Relaxed structures from a DFT study of the Si-terminated fluorite CoSi2(111) / 8.2 N atoms per nm² / Si-terminated fluorite CoSi2(111) junction

They can include metastable forms and reference structures, such as a clean host or a free molecule. Learned potentials proposed many of the starting structures, and made any amorphous part.

One of the parted halves (20 Co, 5 N and 43 Si atoms), relaxed in r2SCAN with the first 30 atoms held:
68
Lattice="6.5102 0 0 -3.2551 9.3966 0 0 0 39" pbc="T T F"
Si 2.112 0.006 26.725
Si 5.367 1.885 26.725
Si 2.112 3.764 26.725
Si -1.143 5.644 26.725
Si 2.112 7.523 26.725
Co 4.282 0.006 27.492
Co 1.027 1.885 27.492
Co 4.282 3.764 27.492
Co 1.027 5.644 27.492
Co -2.228 7.523 27.492
Si 6.452 0.006 28.259
Si 3.197 1.885 28.259
Si -0.058 3.764 28.259
Si 3.197 5.644 28.259
Si -0.058 7.523 28.259
Si 4.282 0.006 29.793
Si 1.027 1.885 29.793
Si 4.282 3.764 29.793
Si 1.027 5.644 29.793
Si -2.228 7.523 29.793
Co 6.452 0.006 30.561
Co 3.197 1.885 30.561
Co -0.058 3.764 30.561
Co 3.197 5.644 30.561
Co -0.058 7.523 30.561
Si 2.112 0.006 31.328
Si 5.367 1.885 31.328
Si 2.112 3.764 31.328
Si -1.143 5.644 31.328
Si 2.112 7.523 31.328
N 0.472 1.888 18.789
N 4.455 0.413 18.854
N 4.456 3.362 18.856
Si 6.161 0.408 19.059
Si -0.348 3.368 19.059
Si 3.655 1.887 19.222
N 0.513 4.725 19.4
N -2.742 8.448 19.4
Si 1.019 1.888 20.629
Si 1.104 5.747 20.6
Si -2.152 7.425 20.599
Si 4.211 3.84 20.678
Si 0.956 9.333 20.677
Co 3.13 1.887 21.304
Co -0.058 3.779 21.302
Co 3.196 9.393 21.301
Co 3.213 5.671 21.452
Co -0.042 7.5 21.452
Si 5.362 1.888 22.088
Si 2.093 3.801 22.136
Si -1.162 9.368 22.137
Si -1.105 5.633 22.16
Si 2.15 7.537 22.161
Si 6.449 0.019 23.631
Si 3.179 1.888 23.629
Si -0.062 3.756 23.631
Si 3.206 5.643 23.707
Si -0.048 7.529 23.707
Co 2.107 0.017 24.426
Co 5.355 1.888 24.388
Co 2.107 3.758 24.424
Co -1.134 5.635 24.44
Co 2.121 7.537 24.441
Si 4.282 0.021 25.183
Si 1.013 1.888 25.177
Si 4.281 3.755 25.183
Si 1.036 5.644 25.188
Si -2.219 7.528 25.188

One of the parted halves (22 Co and 40 Si atoms), relaxed in r2SCAN with the first 30 atoms held:
62
Lattice="6.5102 0 0 -3.2551 9.3966 0 0 0 39" pbc="T T F"
Si 2.17 0 6.5
Si 5.425 1.879 6.5
Si 2.17 3.759 6.5
Si -1.085 5.638 6.5
Si 2.17 7.517 6.5
Co 0 0 7.267
Co 3.255 1.879 7.267
Co 0 3.759 7.267
Co 3.255 5.638 7.267
Co 0 7.517 7.267
Si 4.34 0 8.034
Si 1.085 1.879 8.034
Si 4.34 3.759 8.034
Si 1.085 5.638 8.034
Si -2.17 7.517 8.034
Si 0 0 9.569
Si 3.255 1.879 9.569
Si 0 3.759 9.569
Si 3.255 5.638 9.569
Si 0 7.517 9.569
Co 4.34 0 10.336
Co 1.085 1.879 10.336
Co 4.34 3.759 10.336
Co 1.085 5.638 10.336
Co -2.17 7.517 10.336
Si 2.17 0 11.103
Si 5.425 1.879 11.103
Si 2.17 3.759 11.103
Si -1.085 5.638 11.103
Si 2.17 7.517 11.103
Si 1.09 1.842 12.544
Si -2.165 7.554 12.544
Si 4.342 0 12.645
Si 4.328 3.777 12.644
Si 1.074 5.619 12.644
Co 5.483 1.916 13.432
Co 2.122 3.672 13.442
Co -1.134 5.724 13.443
Co 2.228 7.48 13.432
Co 2.151 0 13.49
Si 6.416 0 14.113
Si 3.351 1.875 14.161
Si -0.061 3.862 14.152
Si 3.195 5.534 14.152
Si 0.096 7.524 14.161
Co 1.08 1.877 14.939
Co -2.175 7.519 14.94
Si 2.216 0 15.834
Si 5.333 1.885 15.776
Si 2.211 3.843 15.781
Si -1.043 5.554 15.781
Si 2.078 7.514 15.776
Co 0.002 0 16.414
Co 3.184 1.91 16.483
Co 0.038 3.676 16.469
Co 3.293 5.722 16.468
Co -0.071 7.488 16.483
Si 4.327 0.001 17.102
Si 4.341 3.777 17.124
Si 1.087 5.621 17.125
Si 1.061 1.839 17.343
Si -2.194 7.558 17.343

One of the parted halves (20 Co, 5 N and 44 Si atoms), relaxed in r2SCAN with the first 30 atoms held:
69
Lattice="6.5102 0 0 -3.2551 9.3966 0 0 0 39" pbc="T T F"
Si 2.112 0.006 26.725
Si 5.367 1.885 26.725
Si 2.112 3.764 26.725
Si -1.143 5.644 26.725
Si 2.112 7.523 26.725
Co 4.282 0.006 27.492
Co 1.027 1.885 27.492
Co 4.282 3.764 27.492
Co 1.027 5.644 27.492
Co -2.228 7.523 27.492
Si 6.452 0.006 28.259
Si 3.197 1.885 28.259
Si -0.058 3.764 28.259
Si 3.197 5.644 28.259
Si -0.058 7.523 28.259
Si 4.282 0.006 29.793
Si 1.027 1.885 29.793
Si 4.282 3.764 29.793
Si 1.027 5.644 29.793
Si -2.228 7.523 29.793
Co 6.452 0.006 30.561
Co 3.197 1.885 30.561
Co -0.058 3.764 30.561
Co 3.197 5.644 30.561
Co -0.058 7.523 30.561
Si 2.112 0.006 31.328
Si 5.367 1.885 31.328
Si 2.112 3.764 31.328
Si -1.143 5.644 31.328
Si 2.112 7.523 31.328
N 4.514 3.197 18.813
N 0.526 1.677 18.867
Si 3.094 6.343 18.939
N 3.712 7.989 18.944
N 4.532 0.271 18.975
Si -0.295 3.178 19.03
Si 6.257 0.145 19.233
Si 3.715 1.745 19.238
N 0.451 4.603 19.367
Si 0.98 5.764 20.485
Si 4.238 3.78 20.601
Si 1.022 1.802 20.686
Si -2.177 7.644 20.651
Si 1.003 9.312 20.778
Co 3.22 5.701 21.159
Co 3.148 1.887 21.319
Co -0.058 3.762 21.279
Co 6.433 0.034 21.511
Co -0.061 7.497 21.459
Si 5.347 1.935 22.137
Si 2.109 3.841 22.08
Si -1.149 5.636 22.1
Si 2.143 7.515 22.149
Si -1.144 9.394 22.176
Si 3.187 1.904 23.647
Si -0.056 3.768 23.607
Si 3.2 5.645 23.585
Si -0.049 7.527 23.709
Si 6.459 0.016 23.763
Co 5.357 1.916 24.426
Co 2.113 3.786 24.391
Co -1.157 5.633 24.394
Co 2.131 7.5 24.438
Co 2.132 0.022 24.458
Si 4.302 0.007 25.19
Si 1.03 1.915 25.178
Si 4.27 3.78 25.18
Si 1.014 5.637 25.182
Si -2.212 7.519 25.196

One of the parted halves (22 Co, 5 N and 44 Si atoms), relaxed in r2SCAN with the first 30 atoms held:
71
Lattice="6.5102 0 0 -3.2551 9.3966 0 0 0 39" pbc="T T F"
Si 2.17 0 6.5
Si 5.425 1.879 6.5
Si 2.17 3.759 6.5
Si -1.085 5.638 6.5
Si 2.17 7.517 6.5
Co 0 0 7.267
Co 3.255 1.879 7.267
Co 0 3.759 7.267
Co 3.255 5.638 7.267
Co 0 7.517 7.267
Si 4.34 0 8.034
Si 1.085 1.879 8.034
Si 4.34 3.759 8.034
Si 1.085 5.638 8.034
Si -2.17 7.517 8.034
Si 0 0 9.569
Si 3.255 1.879 9.569
Si 0 3.759 9.569
Si 3.255 5.638 9.569
Si 0 7.517 9.569
Co 4.34 0 10.336
Co 1.085 1.879 10.336
Co 4.34 3.759 10.336
Co 1.085 5.638 10.336
Co -2.17 7.517 10.336
Si 2.17 0 11.103
Si 5.425 1.879 11.103
Si 2.17 3.759 11.103
Si -1.085 5.638 11.103
Si 2.17 7.517 11.103
Si 1.084 1.876 12.545
Si -2.151 7.532 12.543
Si 4.347 0.001 12.63
Si 4.324 3.776 12.634
Si 1.075 5.606 12.638
Co 2.23 7.463 13.413
Co 2.148 0.013 13.476
Co 5.48 1.924 13.465
Co 2.126 3.695 13.493
Co -1.127 5.692 13.463
Si 3.344 1.887 14.14
Si 0.095 7.512 14.091
Si 3.163 9.39 14.069
Si -0.047 3.847 14.186
Si 3.21 5.538 14.18
Co -2.211 7.515 14.912
Co 1.094 1.893 14.965
Si 2.08 7.443 15.747
Si 5.322 1.878 15.763
Si 2.202 3.922 15.843
Si -1.009 5.52 15.791
Si -1.033 9.378 15.756
Co -0.081 7.466 16.347
Co -3.236 9.384 16.372
Co 3.151 1.91 16.503
Co 0.066 3.641 16.625
Co 3.379 5.763 16.588
Si 1.042 9.281 17.048
Si 4.312 3.817 17.224
Si 1.123 1.709 17.361
Si 0.965 5.657 17.366
Si -2.036 7.655 17.398
Si 3.693 1.746 18.603
Si 6.232 0.047 18.686
Si -0.266 3.111 18.743
Si 2.858 6.387 18.686
N 4.505 0.252 18.828
N 4.535 3.205 18.994
N 1.331 5.897 19.04
N 0.479 1.585 19.082
N 3.651 7.879 19.06

One of the parted halves (20 Co and 40 Si atoms), relaxed in r2SCAN with the first 30 atoms held:
60
Lattice="6.5102 0 0 -3.2551 9.3966 0 0 0 39" pbc="T T F"
Si 2.112 0.006 26.725
Si 5.367 1.885 26.725
Si 2.112 3.764 26.725
Si -1.143 5.644 26.725
Si 2.112 7.523 26.725
Co 4.282 0.006 27.492
Co 1.027 1.885 27.492
Co 4.282 3.764 27.492
Co 1.027 5.644 27.492
Co -2.228 7.523 27.492
Si 6.452 0.006 28.259
Si 3.197 1.885 28.259
Si -0.058 3.764 28.259
Si 3.197 5.644 28.259
Si -0.058 7.523 28.259
Si 4.282 0.006 29.793
Si 1.027 1.885 29.793
Si 4.282 3.764 29.793
Si 1.027 5.644 29.793
Si -2.228 7.523 29.793
Co 6.452 0.006 30.561
Co 3.197 1.885 30.561
Co -0.058 3.764 30.561
Co 3.197 5.644 30.561
Co -0.058 7.523 30.561
Si 2.112 0.006 31.328
Si 5.367 1.885 31.328
Si 2.112 3.764 31.328
Si -1.143 5.644 31.328
Si 2.112 7.523 31.328
Si 4.281 0.015 20.726
Si 1.026 1.894 20.725
Si 4.281 3.774 20.726
Si 1.025 5.653 20.726
Si -2.229 7.532 20.726
Co 6.452 0.014 21.376
Co 3.197 1.894 21.377
Co -0.059 3.773 21.376
Co 3.196 5.652 21.376
Co -0.058 7.531 21.378
Si 2.112 0.014 22.13
Si 5.367 1.893 22.13
Si 2.112 3.772 22.13
Si -1.143 5.651 22.13
Si 2.112 7.531 22.13
Si 6.454 0.013 23.662
Si 3.199 1.893 23.662
Si -0.057 3.772 23.662
Si 3.199 5.651 23.662
Si -0.056 7.53 23.663
Co 2.114 0.013 24.432
Co 5.369 1.892 24.432
Co 2.114 3.772 24.431
Co -1.142 5.651 24.432
Co 2.114 7.53 24.432
Si 4.284 0.012 25.176
Si 1.029 1.891 25.176
Si 4.283 3.77 25.176
Si 1.028 5.65 25.176
Si -2.226 7.53 25.176

One of the parted halves (22 Co and 39 Si atoms), relaxed in r2SCAN with the first 30 atoms held:
61
Lattice="6.5102 0 0 -3.2551 9.3966 0 0 0 39" pbc="T T F"
Si 2.17 0 6.5
Si 5.425 1.879 6.5
Si 2.17 3.759 6.5
Si -1.085 5.638 6.5
Si 2.17 7.517 6.5
Co 0 0 7.267
Co 3.255 1.879 7.267
Co 0 3.759 7.267
Co 3.255 5.638 7.267
Co 0 7.517 7.267
Si 4.34 0 8.034
Si 1.085 1.879 8.034
Si 4.34 3.759 8.034
Si 1.085 5.638 8.034
Si -2.17 7.517 8.034
Si 0 0 9.569
Si 3.255 1.879 9.569
Si 0 3.759 9.569
Si 3.255 5.638 9.569
Si 0 7.517 9.569
Co 4.34 0 10.336
Co 1.085 1.879 10.336
Co 4.34 3.759 10.336
Co 1.085 5.638 10.336
Co -2.17 7.517 10.336
Si 2.17 0 11.103
Si 5.425 1.879 11.103
Si 2.17 3.759 11.103
Si -1.085 5.638 11.103
Si 2.17 7.517 11.103
Si 1.101 1.852 12.543
Si 4.335 3.772 12.642
Si 1.075 5.62 12.641
Si -2.17 7.548 12.555
Si 1.085 9.395 12.643
Co 5.485 1.916 13.433
Co 2.133 3.685 13.443
Co -1.124 5.716 13.432
Co 2.214 7.48 13.432
Co 2.155 0 13.479
Si 3.353 1.868 14.149
Si -0.054 3.859 14.149
Si 3.205 5.546 14.124
Si 0.084 7.526 14.147
Si 3.169 9.389 14.1
Co 1.101 1.873 14.905
Co -2.182 7.509 14.925
Si 5.354 1.859 15.78
Si 2.227 3.857 15.779
Si -1.05 5.556 15.777
Si 2.067 7.515 15.798
Si -1.078 9.375 15.86
Co 6.472 -0.001 16.364
Co 3.298 5.716 16.422
Co -0.088 7.472 16.439
Co 3.185 1.914 16.451
Co 0.05 3.67 16.451
Si 4.353 3.758 17.093
Si 1.096 5.612 17.089
Si 1.059 9.394 17.091
Si 1.031 1.823 17.317

One of the parted halves (20 Co, 5 N and 45 Si atoms), relaxed in r2SCAN with the first 30 atoms held:
70
Lattice="6.5102 0 0 -3.2551 9.3966 0 0 0 39" pbc="T T F"
Si 2.112 0.006 26.725
Si 5.367 1.885 26.725
Si 2.112 3.764 26.725
Si -1.143 5.644 26.725
Si 2.112 7.523 26.725
Co 4.282 0.006 27.492
Co 1.027 1.885 27.492
Co 4.282 3.764 27.492
Co 1.027 5.644 27.492
Co -2.228 7.523 27.492
Si 6.452 0.006 28.259
Si 3.197 1.885 28.259
Si -0.058 3.764 28.259
Si 3.197 5.644 28.259
Si -0.058 7.523 28.259
Si 4.282 0.006 29.793
Si 1.027 1.885 29.793
Si 4.282 3.764 29.793
Si 1.027 5.644 29.793
Si -2.228 7.523 29.793
Co 6.452 0.006 30.561
Co 3.197 1.885 30.561
Co -0.058 3.764 30.561
Co 3.197 5.644 30.561
Co -0.058 7.523 30.561
Si 2.112 0.006 31.328
Si 5.367 1.885 31.328
Si 2.112 3.764 31.328
Si -1.143 5.644 31.328
Si 2.112 7.523 31.328
Si 3.285 7.276 17.415
N -2.622 8.183 18.74
N 1.07 4.826 18.849
N 4.699 0.43 18.885
N 4.781 3.401 18.878
N 0.682 1.874 18.959
Si 2.705 5.413 18.982
Si -0.093 0.33 19.207
Si 3.931 1.923 19.19
Si 0.021 3.473 19.202
Si -2.216 7.617 20.476
Si 0.902 5.606 20.613
Si 1.034 9.316 20.639
Si 4.357 3.831 20.667
Si 1.062 1.877 20.771
Co 3.177 5.679 21.144
Co 3.231 1.915 21.281
Co -0.078 7.5 21.375
Co 6.467 0.01 21.452
Co -0.058 3.76 21.484
Si 2.128 3.806 22.105
Si -1.181 5.67 22.128
Si 2.12 7.511 22.097
Si -1.118 9.391 22.106
Si 5.364 1.869 22.175
Si 3.204 1.893 23.63
Si 3.19 5.66 23.578
Si 6.453 0.003 23.724
Si -0.067 3.77 23.743
Si -0.063 7.52 23.651
Co 2.129 0.02 24.423
Co 2.132 3.783 24.401
Co -1.176 5.652 24.431
Co 2.107 7.504 24.421
Co 5.356 1.886 24.455
Si 1.04 1.9 25.183
Si 4.276 3.769 25.19
Si 1.011 5.644 25.178
Si -2.23 7.539 25.178
Si 1.032 9.39 25.184
